Relaxed structures: amorphous Zr41La29Si20Al10 oxide

A learned potential made each cell by melting and quenching, and DFT then relaxed it at 0 K.

A cell of the glass, with its volume free (Al4La10O65Si7Zr15), relaxed in r2SCAN+rVV10:
101
Lattice="11.2069 0 0 0 11.2069 0 0 0 11.2069" pbc="T T T"
Si 10.805 5.729 0.025
O 3.16 7.241 0.105
Zr 7.483 4.73 0.205
La 2.94 9.759 0.19
O 5.805 6.022 0.335
O 0.615 10.191 0.306
O 8.529 2.867 0.406
La 3.912 4.539 0.384
O 0.319 4.359 0.565
O 0.518 6.98 0.568
O 6.849 0.533 0.693
O 9.375 5.777 0.805
O 9.395 0.53 0.935
Si 8.117 1.495 1.161
Si 2.006 7.031 1.241
O 2.305 2.77 1.281
Zr 5.912 7.74 1.398
O 3.822 0.149 1.499
La 9.74 9.422 1.735
O 7.828 7.712 1.879
O 2.249 5.66 2.102
Al 3.189 1.621 2.242
O 2.043 8.369 2.159
O 7.526 4.704 2.342
Zr 5.728 0.26 2.445
O 4.854 2.168 2.468
Zr 0.994 3.95 2.621
O 4.813 4.674 2.568
O 5.383 9.487 2.589
O 7.566 1.816 2.686
O 0.038 2.061 2.723
O 4.428 7.16 2.803
Zr 9.029 6.153 2.934
O 10.508 7.574 3.131
Zr 6.252 3.471 3.296
O 0.221 10.202 3.349
O 10.433 4.655 3.376
O 8.654 10.162 3.576
Al 0.681 0.673 3.664
O 2.381 1.072 3.71
Zr 0.978 8.388 4.008
O 2.351 3.906 4.103
Zr 3.797 5.441 4.095
Zr 4.381 8.614 4.22
O 5.516 0.585 4.42
La 9.507 2.619 4.488
O 7.944 6.455 4.563
O 2.651 9.428 4.794
O 2.169 6.748 4.871
O 7.458 3.467 4.969
O 10.913 0.785 5.134
O 4.985 3.886 5.058
O 4.994 6.874 5.221
O 5.976 9.275 5.294
Zr 9.67 10.229 5.288
O 8.318 0.556 5.824
La 3.381 1.974 5.779
Zr 6.966 7.565 5.828
O 0.064 8.745 5.773
Zr 6.475 11.168 6.073
Al 6.271 3.431 6.213
O 8.488 8.829 6.374
O 10.561 3.144 6.472
Si 2.146 6.495 6.523
O 3.046 5.112 6.689
O 5.894 1.814 6.787
O 4.068 11.101 6.9
O 0.642 6.225 7.043
O 1.605 1.125 7.071
La 1.859 9.925 7.108
O 2.904 7.673 7.322
O 10.382 10.609 7.335
O 9.187 5.706 7.361
Zr 10.913 1.324 7.523
O 6.604 6.893 7.7
O 6.698 4.088 7.755
La 10.174 7.877 7.878
O 4.011 3.033 7.986
Zr 10.847 4.518 7.979
O 6.081 10.06 8.019
Al 7.636 5.514 8.125
Si 3.087 4.337 8.176
Si 4.619 10.743 8.384
O 1.573 3.99 8.552
Zr 5.956 2.413 8.978
O 10.397 2.819 9.03
O 7.562 1.321 9.083
La 4.677 7.426 9.094
O 0.782 9.033 9.088
O 3.584 9.682 9.053
O 3.785 5.298 9.286
O 0.157 0.421 9.482
O 4.882 0.706 9.461
O 10.704 5.845 9.638
O 7.906 5.631 9.792
La 7.446 10.497 9.934
Si 11.164 10.086 10.011
O 9.624 9.501 10.117
O 5.913 3.456 10.726
O 5.664 8.859 10.929
La 10.999 2.085 11.129

A cell of the glass, with its volume free (Al3La11O65Si7Zr15), relaxed in r2SCAN+rVV10:
101
Lattice="11.1222 0 0 0 11.1222 0 0 0 11.1222" pbc="T T T"
O 10.091 2.854 0.005
Zr 6.706 6.075 0.437
O 4.882 7.118 0.362
Si 8.964 3.791 0.705
O 2.354 9.415 0.727
O 5.967 1.308 0.845
Al 0.228 5.316 0.835
Zr 0.845 2.061 0.866
O 4.399 3.463 1.1
O 1.362 4.023 1.14
Zr 2.932 7.224 1.104
O 0.905 6.856 1.368
O 4.728 9.853 1.363
O 7.994 2.854 1.636
O 10.179 9.32 1.584
O 10.529 0.79 1.66
Al 6.044 2.994 1.679
O 9.754 4.879 1.69
O 7.378 7.434 1.811
O 7.415 10.353 1.933
O 6.548 4.769 2.033
Si 3.205 9.845 2.078
Zr 5.718 0.12 2.514
O 3.603 6.013 2.524
Si 10.68 10.569 2.528
O 1.726 1.845 2.573
Zr 8.528 8.772 2.779
O 3.088 8.438 2.903
O 3.436 0.056 2.956
La 2.949 3.891 3.119
O 5.424 2.253 3.22
O 0.978 10.211 3.193
La 5.43 7.194 3.538
Zr 8.45 4.419 3.57
O 9.475 10.668 3.627
O 10.119 2.909 3.842
La 0.937 7.461 3.895
O 9.769 7.64 3.908
O 1.167 5.2 4.078
O 5.297 9.648 4.106
Zr 1.808 0.698 4.373
O 7.324 5.919 4.379
O 6.897 0.427 4.487
O 7.714 2.897 4.711
O 7.595 8.852 4.698
Zr 9.248 1.282 4.773
Al 6.179 2.099 4.758
O 9.692 5.218 4.961
O 1.846 2.67 5.07
Si 6.516 10.019 5.115
Zr 0.157 3.933 5.302
O 0.029 0.569 5.387
O 4.337 7.339 5.569
O 3.632 4.731 5.696
Zr 8.679 6.892 5.713
O 3.013 0.293 5.881
O 1.266 8.519 6.04
O 5.335 2.195 6.215
O 8.685 0.294 6.498
O 10.072 2.586 6.508
Si 4.025 6.052 6.503
O 9.726 8.394 6.729
O 6.081 10.137 6.658
La 3.583 9.391 6.82
O 7.109 7.222 6.923
La 3.23 2.656 6.992
O 0.68 4.646 7.223
Si 0.135 8.622 7.2
Zr 10.473 0.705 7.451
O 9.015 5.708 7.531
O 5.176 5.675 7.616
O 3.021 6.757 7.637
La 6.933 1.474 7.843
O 0.218 10.056 7.979
O 7.526 3.598 8.24
Zr 7.138 5.553 8.246
O 1.105 1.709 8.274
O 0.47 7.599 8.437
La 7.661 8.995 8.379
La 9.851 3.748 8.648
Zr 1.428 5.772 8.715
O 9.245 1.362 8.921
O 4.795 8.739 8.879
O 2.778 10.828 8.925
O 2.891 4.297 9
O 4.813 1.957 9.069
Zr 4.494 6.846 9.382
Si 1.742 0.814 9.484
O 6.853 10.92 9.536
O 6.947 7.039 9.674
O 9.26 9.523 10.044
O 5.473 4.972 10.101
O 0.08 5.36 10.181
O 2.6 6.861 10.218
Zr 4.131 3.381 10.264
La 4.721 10.811 10.29
O 0.555 0.298 10.482
La 0.264 8.98 10.463
O 2.506 1.816 10.594
O 8.184 4.712 10.733
La 8.612 0.364 11.092

A cell of the glass, with its volume free (Al4La10O63Si7Zr14), relaxed in r2SCAN+rVV10:
98
Lattice="11.072 0 0 0 11.072 0 0 0 11.072" pbc="T T T"
O 8.929 6.971 0.09
O 2.768 9.506 0.203
O 0.482 8.163 0.277
O 2.714 6.751 0.424
Si 7.536 0.581 0.778
O 8.765 1.664 0.757
O 3.452 4.09 0.901
La 1.001 4.769 0.936
O 6.156 1.394 1.004
O 6.171 7.883 1.064
Zr 8.208 3.708 1.415
La 4.807 9.849 1.418
O 1.261 2.509 1.483
La 4.708 6.116 1.566
O 7.49 10.368 1.734
O 3.352 0.995 1.792
Zr 7.982 7.575 1.804
Si 0.087 8.093 1.908
O 9.683 8.753 1.981
O 5.938 3.915 2.109
O 7.738 5.612 2.314
O 9.935 3.908 2.382
O 0.226 6.564 2.461
Si 2.171 1.845 2.624
Zr 5.038 2.114 2.666
O 1.123 9.066 2.674
O 4 8.025 2.83
O 7.87 2.659 3.19
O 5.342 0.258 3.452
O 1.222 0.858 3.469
O 3.156 2.763 3.543
O 7.636 8.264 3.748
La 8.271 10.613 3.946
Al 9.487 3.091 3.999
Zr 6.736 4.482 3.951
O 5.615 6.155 4.18
Zr 1.086 10.17 4.327
O 2.716 5.79 4.438
O 5.578 3.009 4.655
Zr 3.432 7.634 4.679
O 0.072 3.282 4.763
La 0.473 5.565 4.823
Al 6.558 7.505 4.83
O 10.159 9.523 4.911
O 2.985 9.767 4.921
O 9.312 1.56 5.035
O 8.48 4.378 5.039
O 5.317 8.624 5.311
Zr 4.871 10.729 5.375
O 1.087 8.114 5.471
O 6.858 0.01 5.671
O 9.82 6.96 5.774
La 3.462 3.518 5.925
Si 10.586 8.369 5.992
O 0.799 0.112 6.149
O 3.891 1.097 6.315
Zr 10.975 1.855 6.323
O 7.044 7.038 6.459
La 7.405 2.09 6.602
Zr 8.611 5.63 6.944
O 3.557 7.688 6.867
O 1.504 2.759 7.195
O 10.206 4.357 7.229
O 1.71 5.532 7.195
O 4.538 5.226 7.281
O 10.637 8.864 7.531
La 2.102 9.576 7.474
O 4.72 10.06 7.472
Zr 5.619 8.206 7.571
O 5.076 2.781 7.691
O 7.273 4.323 7.709
O 9.521 1.663 7.846
Al 5.643 4.322 8.299
O 6.577 0.81 8.378
Zr 4.399 0.978 8.411
Zr 0.745 4.234 8.425
Zr 3.227 6.333 8.4
O 8.98 6.573 8.633
O 7.202 9.204 8.638
O 2.561 0.228 8.786
O 4.931 7.248 9.096
O 2.009 7.916 9.241
Si 6.667 10.573 9.323
O 2.626 4.544 9.538
La 9.602 8.804 9.629
Zr 9.736 1.66 9.855
O 0.34 2.644 9.903
O 5.207 4.45 10.003
O 11.065 5.394 10.013
O 3.726 2.169 10.076
Al 9.323 5.643 10.087
O 5.263 10.567 10.106
O 10.671 11.025 10.101
O 7.903 10.986 10.348
Si 3.795 3.747 10.431
O 8.739 4.037 10.546
La 1.808 0.728 10.831
Si 2.08 8.104 10.869

A cell of the glass, with its volume free (Al4La10O63Si7Zr14), relaxed in r2SCAN+rVV10:
98
Lattice="10.9351 0 0 0 10.9351 0 0 0 10.9351" pbc="T T T"
O 1.226 1.808 0.114
O 7.172 7.716 0.146
O 4.421 8.604 0.112
O 4.292 3.37 0.239
Si 3.247 7.157 0.339
Al 5.4 4.808 0.43
Zr 1.797 3.868 0.686
La 8.85 3.909 0.704
O 9.637 1.397 0.815
O 2.114 5.919 0.935
O 4.624 0.333 0.986
O 4.55 6.159 1.109
O 9.466 7.146 1.066
Zr 5.626 2.031 1.176
O 0.036 3.974 1.423
O 8.663 9.936 1.439
O 6.545 4.07 1.586
Si 8.851 0.504 1.94
La 0.596 8.002 1.927
O 3.064 7.809 2.03
O 2.293 10.548 2.005
Zr 7.835 8.203 2.14
Zr 4.213 9.499 2.055
O 7.486 1.325 2.325
O 2.906 3.823 2.46
O 6.153 9.346 2.625
Zr 3.276 5.815 2.858
O 9.842 0.425 3.269
O 5.292 2.3 3.281
O 8.768 4.079 3.341
O 1.145 6.205 3.408
O 7.082 6.771 3.412
O 9.478 8.209 3.535
Zr 6.822 3.698 3.752
O 5.005 4.819 3.888
Zr 2.082 0.103 3.971
O 3.767 9.72 4.031
O 1.621 2.1 4.068
O 1.021 9.26 4.196
La 6.049 0.196 4.416
Zr 3.511 3.067 4.351
O 3.872 7.106 4.362
La 10.303 2.592 4.508
O 3.779 1.075 4.835
La 9.073 6.148 4.762
Zr 9.921 9.849 4.773
O 2.656 4.856 4.916
Si 1.289 5.688 4.959
Zr 5.786 6.535 4.999
O 7.976 10.002 5.134
O 7.493 2.116 5.175
O 0.099 4.697 5.425
O 7.077 4.848 5.401
Zr 2.801 8.441 5.502
O 10.783 0.496 5.76
O 1.331 7.026 5.847
O 7.384 7.213 6.179
O 5.054 8.318 6.191
O 2.336 10.376 6.195
O 3.778 2.98 6.49
Si 7.906 2.267 6.777
O 9.247 3.188 6.795
O 10.194 8.944 6.846
O 5.526 0.192 6.869
Zr 3.635 1.021 6.942
O 4.946 5.869 7.057
O 9.607 6.252 7.135
La 7.344 9.319 7.273
Si 4.671 7.407 7.536
O 3.111 7.837 7.538
O 8.057 0.836 7.578
Zr 0.624 10.837 7.628
O 6.71 2.954 7.688
Si 10.129 7.618 7.846
La 7.3 5.339 7.906
O 1.808 1.409 7.954
La 10.874 4.452 8.24
O 0.518 7.124 8.629
O 5.794 7.758 8.644
La 3.949 4.086 8.66
O 1.85 9.643 8.699
Zr 6.354 1.115 8.889
O 4.334 1.435 8.941
O 8.961 8.059 8.938
Al 2.064 7.873 9.062
O 10.71 0.25 9.506
O 1.822 4.176 9.547
O 6.473 10.139 9.513
O 10.054 2.872 9.735
O 5.916 4.969 9.723
O 3.334 6.65 9.667
O 8.911 5.455 9.798
Al 5.947 8.606 10.185
La 2.617 0.07 10.431
Si 10.646 1.552 10.448
Al 8.731 7.099 10.417
O 6.903 2.025 10.577
O 1.921 8.284 10.841

A cell of the glass, with its volume free (Al3La11O65Si7Zr15), relaxed in r2SCAN+rVV10:
101
Lattice="11.1038 0 0 0 11.1038 0 0 0 11.1038" pbc="T T T"
O 0.297 6.888 0.145
O 9.851 4.432 0.318
O 4 7.572 0.322
Si 8.248 8.161 0.256
La 7.25 0.245 0.546
Zr 4.471 2.542 0.481
O 3.164 0.868 0.774
O 8.291 2.461 0.887
Si 3.61 10.384 0.907
O 7.969 6.697 0.954
O 9.318 8.796 1.295
O 10.942 2.135 1.358
Si 2.169 4.744 1.43
O 5.055 10.295 1.614
O 2.322 9.798 1.733
O 3.233 3.573 1.833
Si 4.189 6.914 1.77
Zr 1.103 0.635 1.852
O 5.502 6.011 2.024
La 10.291 6.406 2.035
O 2.759 6.153 2.084
O 5.343 1.872 2.207
O 0.804 4.536 2.263
Zr 9.466 3.326 2.355
O 7.812 4.689 2.416
Al 7.11 6.512 2.552
O 7.913 10.952 2.808
O 6.944 8.288 2.928
O 4.242 8.071 2.956
Al 5.555 9.305 2.96
O 11.02 10.696 3.01
Zr 9.337 9.625 3.256
O 2.047 1.565 3.359
Zr 3.915 2.349 3.592
O 10.822 7.946 3.643
O 9.982 4.789 3.829
O 8.684 2.572 4.003
La 2.097 8.511 4.004
O 7.804 6.424 4.241
O 5.975 3.295 4.42
La 6.962 1.087 4.55
O 5.364 10.01 4.557
O 3.281 3.884 4.675
Zr 7.717 4.415 4.677
La 0.875 3.745 4.75
O 8.874 9.375 5.2
O 4.517 1.527 5.437
La 5.929 7.542 5.51
O 3.494 7.29 5.571
La 9.978 6.987 5.659
O 2.621 10.215 5.659
O 0.894 5.723 5.759
O 6.043 5.291 5.973
Zr 4.783 3.766 6.154
O 8.929 4.947 6.246
O 1.007 8.317 6.361
Zr 4.612 10.675 6.427
O 10.667 2.592 6.495
O 6.677 0.176 6.687
O 0.142 10.785 6.664
O 7.609 2.619 6.8
Si 1.466 9.832 6.783
Zr 2.329 6.505 6.978
O 3.072 4.581 7.208
O 5.279 8.94 7.251
Al 0.289 1.294 7.384
O 8.225 7.623 7.376
La 8.729 10.032 7.495
Zr 9.221 3.572 7.609
O 1.939 1.422 7.781
O 5.185 3.394 8.144
O 2.268 9.827 8.209
O 4.617 0.555 8.258
Zr 6.534 1.577 8.373
O 0.911 6.557 8.602
O 10.359 0.951 8.813
O 9.265 5.492 8.801
O 3.553 6.612 8.784
Si 8.251 6.777 8.767
O 10.902 3.46 9.137
O 7.592 0.069 9.152
Zr 3.707 4.477 9.199
O 10.693 9.451 9.238
Zr 2.869 0.671 9.308
O 6.786 6.319 9.281
O 8.217 2.902 9.356
La 5.231 8.197 9.502
O 3.17 2.596 9.923
Zr 0.059 5.342 9.937
O 8.869 7.789 9.896
Si 10.702 10.863 9.944
La 1.678 8.307 10.128
O 5.911 1.771 10.445
O 3.667 9.98 10.429
O 1.073 0.08 10.596
Zr 9.852 2.379 10.572
O 4.937 4.407 10.807
O 1.995 4.822 10.882
La 7.252 4.537 11.034
O 9.651 0.265 11.068
O 6.919 9.004 11.068

A cell of the glass, with its volume free (Al4La10O65Si7Zr15), relaxed in r2SCAN+rVV10:
101
Lattice="11.1613 0 0 0 11.1613 0 0 0 11.1613" pbc="T T T"
La 9.57 0.171 0.039
La 7.026 7.857 0.064
O 5.15 5.796 0.154
Al 10.632 6.744 0.265
O 5.841 2.221 0.507
O 2.288 9.786 0.472
O 0.553 5.407 0.59
O 0.062 8.325 0.693
O 5.748 10.65 0.666
O 9.004 6.389 0.89
O 8.367 9.506 1.194
O 7.372 4.405 1.323
O 4.852 8.446 1.424
O 0.764 2.835 1.49
O 8.895 1.747 1.599
Zr 3.831 6.591 1.724
O 11.102 0.231 1.762
Si 8.609 5.237 1.995
O 3.625 0.099 2.415
Zr 0.881 4.65 2.425
O 9.835 4.289 2.455
O 2.862 4.889 2.583
O 2.269 7.554 2.572
La 1.555 10.029 2.631
La 7.059 2.396 2.713
Zr 5.132 10.181 2.715
Zr 10.569 1.889 2.776
Si 8.037 9.699 2.761
O 6.903 8.551 3.095
O 7.149 11.085 3.063
O 5.086 6.111 3.274
O 8.124 5.9 3.426
O 0.262 6.145 3.861
O 9.217 9.647 3.854
O 3.921 9.028 3.986
O 0.614 3.256 4.092
O 8.912 2.345 4.245
Al 1.703 7.142 4.157
O 0.025 0.641 4.396
Zr 6.576 6.929 4.365
O 5.636 2.661 4.897
La 3.814 4.521 4.869
O 5.21 10.957 4.92
La 9.972 4.537 5.11
O 1.162 8.544 5.088
La 10.026 7.915 5.349
La 8.604 0.381 5.418
O 2.964 1.866 5.388
Si 4.545 9.514 5.39
Al 4.628 1.369 5.535
O 2.648 6.462 5.471
Zr 0.936 1.785 5.755
O 5.67 8.419 5.758
O 5.791 5.694 5.897
O 7.875 7.188 5.964
O 3.461 9.734 6.567
O 0.028 3.311 6.7
O 10.188 1.075 6.938
O 8.637 4.273 6.883
O 10.935 6.401 6.933
Zr 2.256 7.922 6.946
O 9.391 9.575 6.852
La 6.46 3.751 7.142
O 3.902 3.913 7.186
O 1.477 0.353 7.254
O 4.974 0.96 7.299
O 7.726 1.735 7.339
Zr 6.206 7.161 7.425
O 6.997 10.228 7.472
O 4.134 7.266 7.676
O 0.702 8.897 7.903
Al 6.588 0.651 8.09
Zr 9.6 2.902 8.067
Si 8.266 9.4 8.064
Zr 10.925 10.675 8.082
Zr 3.228 0.118 8.184
Si 0.172 6.09 8.474
O 1.799 6.566 8.561
O 7.76 7.974 8.622
Si 3.719 3.33 8.673
O 2.688 2.085 8.828
O 5.97 5.638 8.828
O 10.938 4.581 8.946
O 2.941 9.489 9.098
O 5.237 2.977 9.197
O 9.097 10.156 9.209
O 7.93 3.674 9.496
Zr 3.941 6.386 9.522
O 10.439 1.879 9.61
O 3.147 4.453 9.721
O 10.74 7.076 9.673
O 6.912 0.675 9.801
O 5.315 8.205 9.828
O 4.338 0.338 10.03
O 0.425 10.575 9.952
Zr 1.164 8.71 10.205
La 1.016 3.222 10.412
Zr 6.398 4.069 10.556
Si 5.697 0.818 10.849
O 2.952 7.4 10.943
Zr 4.08 9.5 10.891
